Relaxed structures from a DFT study of these cases:
- interstitial Ni in Al3Ni (Pnma)
- Al vacancy in Al3Ni (Pnma)
- interstitial Al in Al3Ni (Pnma)
- Ni on Al's site in Al3Ni (Pnma)
- Al on Ni's site in Al3Ni (Pnma)
- Ni vacancy in Al3Ni (Pnma)

They can include metastable forms and reference structures, such as a clean host or a free molecule. Learned potentials proposed many of the starting structures, and made any amorphous part.

A periodic cell (Al143Ni49), relaxed in r2SCAN:
192
Lattice="0 -14.6165 0 -13.161 -7.3082 0 0 -7.3082 -14.3095" pbc="T T T"
Ni -10.719 -27.406 -14.051
Ni -10.722 -20.098 -14.043
Ni -4.148 -20.098 -14.047
Ni -4.143 -12.789 -14.041
Al -6.635 -23.746 -13.904
Al -0.062 -16.45 -13.905
Al -6.635 -16.449 -13.904
Al -0.062 -9.129 -13.905
Al -8.741 -25.994 -13.665
Al -8.743 -21.512 -13.668
Al -2.169 -21.518 -13.665
Al -8.743 -18.683 -13.668
Al -2.169 -18.677 -13.665
Al -8.741 -14.201 -13.665
Al -2.169 -14.204 -13.665
Al -2.169 -11.375 -13.665
Al -12.016 -26.012 -12.55
Al -12.034 -21.51 -12.566
Al -5.446 -21.505 -12.558
Al -12.034 -18.685 -12.566
Al -5.446 -18.69 -12.558
Al -12.016 -14.184 -12.55
Al -5.441 -14.21 -12.563
Al -5.441 -11.369 -12.563
Al -9.921 -23.763 -12.322
Ni -0.846 -20.098 -12.282
Al -3.324 -16.466 -12.306
Al -9.921 -16.432 -12.322
Al -3.324 -9.113 -12.306
Ni -7.432 -20.098 -12.192
Ni -7.419 -12.789 -12.195
Ni -0.854 -12.789 -12.191
Ni -12.294 -23.753 -11.667
Ni -12.294 -16.443 -11.667
Ni -5.709 -16.453 -11.648
Ni -5.709 -9.126 -11.648
Al -9.806 -20.098 -11.527
Al -3.19 -20.098 -11.503
Al -9.788 -12.789 -11.511
Al -3.221 -12.789 -11.518
Al -7.699 -22.336 -11.284
Al -7.699 -17.859 -11.284
Al -1.117 -15.051 -11.295
Al -7.689 -15.032 -11.286
Al -7.689 -10.547 -11.286
Al -1.117 -10.528 -11.295
Al -1.036 -17.949 -11.216
Al -1.036 -7.63 -11.216
Al -11.006 -25.184 -10.184
Al -10.987 -22.342 -10.186
Al -10.987 -17.854 -10.186
Al -4.389 -17.871 -10.163
Al -11.006 -15.011 -10.184
Al -4.397 -15.037 -10.178
Al -4.397 -10.542 -10.178
Al -4.389 -7.708 -10.163
Al -13.099 -20.098 -9.946
Al -6.52 -20.098 -9.941
Al -6.512 -12.789 -9.943
Ni -9.011 -23.753 -9.814
Ni -2.414 -16.468 -9.81
Ni -9.011 -16.442 -9.814
Ni -2.414 -9.111 -9.81
Ni -0.172 -5.481 -9.834
Ni -10.725 -20.098 -9.277
Ni -4.153 -20.098 -9.255
Ni -10.696 -12.789 -9.268
Ni -4.136 -12.789 -9.27
Al -6.635 -16.442 -9.141
Al -0.057 -16.41 -9.14
Al -0.057 -9.169 -9.14
Al -6.635 -9.137 -9.141
Al -8.747 -21.514 -8.899
Al -8.747 -18.681 -8.899
Al -2.088 -18.741 -8.918
Al -8.743 -14.206 -8.908
Al -2.156 -14.212 -8.902
Al -8.743 -11.373 -8.908
Al -2.156 -11.367 -8.902
Al -2.088 -6.838 -8.918
Al -12.164 -14.163 -7.916
Al -12.164 -11.416 -7.916
Al -12.036 -21.513 -7.799
Al -5.473 -21.512 -7.792
Al -12.036 -18.683 -7.799
Al -5.473 -18.684 -7.792
Al -5.457 -14.203 -7.799
Al -5.457 -11.376 -7.799
Al -9.938 -23.762 -7.568
Al -3.35 -16.456 -7.565
Al -9.938 -16.434 -7.568
Al -3.35 -9.122 -7.565
Ni -7.447 -20.098 -7.42
Ni -7.44 -12.789 -7.426
Ni -0.855 -12.789 -7.424
Ni -0.903 -5.481 -7.298
Ni -12.308 -23.765 -6.907
Ni -12.308 -16.43 -6.907
Ni -5.727 -16.442 -6.887
Ni -5.727 -9.137 -6.887
Al -9.817 -20.098 -6.753
Al -9.861 -12.789 -6.799
Al -3.227 -12.789 -6.758
Al -3.261 -5.481 -6.762
Al -7.712 -17.855 -6.513
Al -1.126 -17.848 -6.491
Al -7.709 -15.026 -6.518
Al -1.119 -15.033 -6.511
Al -7.709 -10.553 -6.518
Al -1.119 -10.546 -6.511
Al -7.712 -7.724 -6.513
Al -1.126 -7.73 -6.491
Al -11.016 -15.005 -5.455
Al -11.016 -10.574 -5.455
Al -11.004 -22.345 -5.419
Al -11.004 -17.85 -5.419
Al -4.419 -17.857 -5.41
Al -4.412 -15.029 -5.413
Al -4.412 -10.55 -5.413
Al -4.419 -7.722 -5.41
Al -13.102 -20.098 -5.171
Al -6.531 -20.098 -5.168
Al -6.523 -12.789 -5.174
Al -13.093 -12.789 -5.134
Ni -9.026 -16.439 -5.044
Ni -2.438 -16.444 -5.032
Ni -9.026 -9.14 -5.044
Ni -2.438 -9.135 -5.032
Ni -10.732 -20.098 -4.503
Ni -10.72 -12.789 -4.506
Ni -4.145 -12.789 -4.505
Ni -4.158 -5.481 -4.497
Al -6.648 -16.439 -4.37
Al -0.059 -16.446 -4.362
Al -6.648 -9.14 -4.37
Al -0.059 -9.132 -4.362
Al -8.755 -21.515 -4.13
Al -8.755 -18.68 -4.13
Al -8.758 -14.205 -4.135
Al -2.166 -14.204 -4.129
Al -8.758 -11.374 -4.135
Al -2.166 -11.375 -4.129
Al -2.179 -6.893 -4.12
Al -2.179 -4.07 -4.12
Al -12.041 -21.514 -3.029
Al -12.041 -18.681 -3.029
Al -5.46 -18.68 -3.024
Al -12.03 -14.209 -3.028
Al -5.456 -14.202 -3.027
Al -12.03 -11.37 -3.028
Al -5.456 -11.377 -3.027
Al -5.46 -6.898 -3.024
Al -9.935 -16.444 -2.79
Al -3.352 -16.442 -2.783
Al -9.935 -9.135 -2.79
Al -3.352 -9.137 -2.783
Ni -7.437 -20.098 -2.654
Ni -7.437 -12.789 -2.66
Ni -0.854 -5.481 -2.653
Ni -0.856 -12.789 -2.648
Ni -12.306 -16.444 -2.107
Ni -5.727 -16.441 -2.117
Ni -12.306 -9.135 -2.107
Ni -5.727 -9.138 -2.117
Al -9.811 -20.098 -1.99
Al -9.81 -12.789 -1.988
Al -3.227 -12.789 -1.981
Al -3.232 -5.481 -1.98
Al -7.706 -17.858 -1.743
Al -7.706 -15.027 -1.746
Al -1.128 -15.032 -1.748
Al -7.706 -10.552 -1.746
Al -1.128 -10.547 -1.748
Al -7.706 -7.721 -1.743
Al -1.124 -7.719 -1.739
Al -1.124 -3.243 -1.739
Al -10.985 -17.859 -0.641
Al -10.989 -15.031 -0.637
Al -4.414 -15.028 -0.639
Al -4.414 -10.551 -0.639
Al -10.989 -10.548 -0.637
Al -10.985 -7.72 -0.641
Al -4.411 -7.723 -0.641
Al -4.411 -3.239 -0.641
Al -13.101 -20.098 -0.396
Al -13.099 -12.789 -0.401
Al -6.519 -12.789 -0.403
Al -6.515 -5.481 -0.4
Ni -9.009 -16.444 -0.265
Ni -9.009 -9.135 -0.265
Ni -2.434 -9.137 -0.26
Ni -2.434 -1.826 -0.26

A periodic cell (Al143Ni49), relaxed in r2SCAN:
192
Lattice="0 -14.6165 0 -13.161 -7.3082 0 0 -7.3082 -14.3095" pbc="T T T"
Ni -10.679 -27.465 -14.081
Ni -10.734 -20.1 -14.04
Ni -4.164 -20.096 -14.044
Ni -4.146 -12.786 -14.038
Al -6.638 -23.75 -13.913
Al -6.641 -16.444 -13.905
Al -0.065 -9.133 -13.903
Al -0.054 -16.609 -13.815
Al -8.71 -26.024 -13.724
Al -8.767 -21.524 -13.675
Al -2.169 -21.491 -13.689
Al -8.743 -18.693 -13.676
Al -8.733 -14.226 -13.655
Al -2.167 -14.195 -13.663
Al -2.172 -11.361 -13.667
Al -2.206 -18.675 -13.648
Ni -11.944 -25.91 -12.588
Al -12.061 -21.485 -12.557
Al -5.464 -21.517 -12.562
Al -12.037 -18.67 -12.56
Al -5.467 -18.69 -12.565
Al -5.465 -14.204 -12.564
Al -12.047 -14.117 -12.562
Al -5.469 -11.375 -12.574
Al -10.054 -23.933 -12.387
Al -9.925 -16.454 -12.33
Al -3.327 -16.449 -12.302
Al -3.36 -9.121 -12.328
Ni -7.45 -20.12 -12.193
Ni -0.897 -20.116 -12.206
Ni -7.453 -12.788 -12.186
Ni -0.864 -12.76 -12.188
Ni -12.298 -16.419 -11.668
Ni -5.724 -16.45 -11.654
Ni -5.732 -9.139 -11.657
Ni -12.334 -23.639 -11.595
Al -9.904 -12.671 -11.598
Al -9.814 -20.067 -11.52
Al -3.236 -20.105 -11.52
Al -3.237 -12.787 -11.526
Al -7.736 -22.37 -11.305
Al -7.706 -17.868 -11.282
Al -0.977 -17.883 -11.317
Al -7.705 -15.029 -11.279
Al -1.148 -14.993 -11.276
Al -7.717 -10.551 -11.301
Al -1.122 -10.528 -11.283
Al -1.122 -7.717 -11.296
Al -11.111 -25.216 -10.263
Al -10.971 -22.328 -10.186
Al -4.412 -17.86 -10.177
Al -10.997 -17.844 -10.175
Al -10.984 -15.016 -10.199
Al -4.404 -15.03 -10.187
Al -4.416 -10.546 -10.183
Al -4.42 -7.723 -10.176
Al -13.075 -12.793 -9.983
Al -13.105 -20.08 -9.932
Al -6.521 -20.117 -9.945
Al -6.527 -12.785 -9.94
Ni -9.043 -23.773 -9.829
Ni -2.416 -16.456 -9.83
Ni -9.014 -16.44 -9.808
Ni -2.435 -9.126 -9.808
Ni -10.727 -20.091 -9.271
Ni -4.143 -20.097 -9.27
Ni -10.725 -12.8 -9.273
Ni -4.146 -12.787 -9.273
Al -6.637 -16.444 -9.143
Al -0.06 -16.409 -9.127
Al -6.661 -9.14 -9.147
Al -0.06 -9.126 -9.136
Al -8.749 -21.525 -8.905
Al -8.748 -18.685 -8.899
Al -2.136 -18.689 -8.936
Al -8.751 -14.203 -8.901
Al -2.167 -14.202 -8.891
Al -8.79 -11.375 -8.92
Al -2.167 -11.368 -8.897
Al -2.158 -6.89 -8.902
Al -12.031 -21.501 -7.788
Al -5.46 -21.514 -7.796
Al -12.036 -18.677 -7.791
Al -5.465 -18.688 -7.8
Al -12.04 -14.201 -7.801
Al -5.459 -14.205 -7.802
Al -12.04 -11.366 -7.814
Al -5.462 -11.376 -7.798
Al -9.946 -23.755 -7.569
Al -9.931 -16.451 -7.551
Al -3.343 -16.445 -7.572
Al -3.351 -9.129 -7.557
Ni -7.442 -20.105 -7.426
Ni -7.446 -12.787 -7.432
Ni -0.855 -12.779 -7.414
Ni -0.852 -5.479 -7.423
Ni -12.308 -23.746 -6.876
Ni -12.304 -16.442 -6.884
Ni -5.724 -16.446 -6.89
Ni -5.73 -9.138 -6.892
Al -9.82 -12.788 -6.753
Al -3.231 -12.788 -6.756
Al -3.225 -5.473 -6.766
Al -9.812 -20.095 -6.744
Al -7.705 -17.861 -6.512
Al -1.124 -17.858 -6.519
Al -7.707 -15.031 -6.515
Al -1.121 -15.019 -6.507
Al -7.718 -10.551 -6.526
Al -1.121 -10.545 -6.504
Al -7.712 -7.727 -6.516
Al -1.121 -7.717 -6.506
Al -10.995 -22.333 -5.403
Al -11.001 -17.859 -5.395
Al -4.405 -17.856 -5.421
Al -10.999 -15.031 -5.405
Al -4.405 -15.027 -5.419
Al -10.995 -10.555 -5.414
Al -4.409 -10.549 -5.414
Al -4.406 -7.722 -5.416
Al -13.093 -20.085 -5.155
Al -6.518 -20.103 -5.175
Al -13.099 -12.791 -5.168
Al -6.522 -12.792 -5.178
Ni -9.018 -16.446 -5.03
Ni -2.429 -16.439 -5.038
Ni -9.018 -9.138 -5.036
Ni -2.432 -9.135 -5.032
Ni -10.725 -20.096 -4.481
Ni -10.727 -12.793 -4.492
Ni -4.143 -12.788 -4.504
Ni -4.141 -5.483 -4.513
Al -6.636 -16.441 -4.375
Al -0.058 -16.444 -4.367
Al -6.64 -9.141 -4.375
Al -0.061 -9.142 -4.347
Al -8.745 -21.515 -4.127
Al -8.742 -18.686 -4.13
Al -8.751 -14.211 -4.126
Al -2.158 -14.194 -4.117
Al -8.748 -11.379 -4.13
Al -2.164 -11.377 -4.116
Al -2.161 -6.902 -4.11
Al -2.166 -4.069 -4.128
Al -12.035 -21.501 -3
Al -12.026 -18.688 -2.977
Al -5.439 -18.683 -3.036
Al -12.038 -14.216 -3.016
Al -5.455 -14.204 -3.032
Al -12.04 -11.377 -3.022
Al -5.458 -11.378 -3.03
Al -5.445 -6.901 -3.031
Al -9.938 -16.479 -2.753
Al -3.342 -16.436 -2.788
Al -9.931 -9.133 -2.782
Al -3.348 -9.124 -2.78
Ni -7.44 -12.796 -2.655
Ni -7.419 -5.485 -2.664
Ni -0.849 -12.78 -2.605
Ni -0.854 -5.484 -2.648
Ni -12.3 -16.457 -2.088
Ni -5.715 -16.444 -2.126
Ni -12.305 -9.132 -2.113
Ni -5.722 -9.137 -2.121
Al -9.78 -20.092 -1.978
Al -9.811 -12.798 -1.981
Al -3.233 -12.788 -1.979
Al -3.224 -5.484 -1.978
Al -7.681 -17.855 -1.758
Al -7.701 -15.037 -1.748
Al -1.109 -15.018 -1.734
Al -7.698 -10.555 -1.747
Al -1.148 -10.534 -1.746
Al -7.694 -7.725 -1.743
Al -1.095 -7.725 -1.694
Al -1.127 -3.237 -1.746
Al -11.016 -15.048 -0.613
Al -4.42 -15.027 -0.642
Al -10.993 -10.551 -0.64
Al -4.419 -10.546 -0.644
Al -10.989 -7.744 -0.619
Al -4.412 -7.721 -0.636
Al -4.41 -3.239 -0.646
Al -11.019 -17.878 -0.509
Al -13.107 -12.762 -0.396
Al -6.527 -12.801 -0.404
Al -6.502 -5.499 -0.416
Al -13.06 -19.932 -0.287
Ni -9.008 -16.449 -0.272
Ni -9.006 -9.151 -0.272
Ni -2.431 -1.812 -0.267
Ni -2.433 -9.132 -0.248
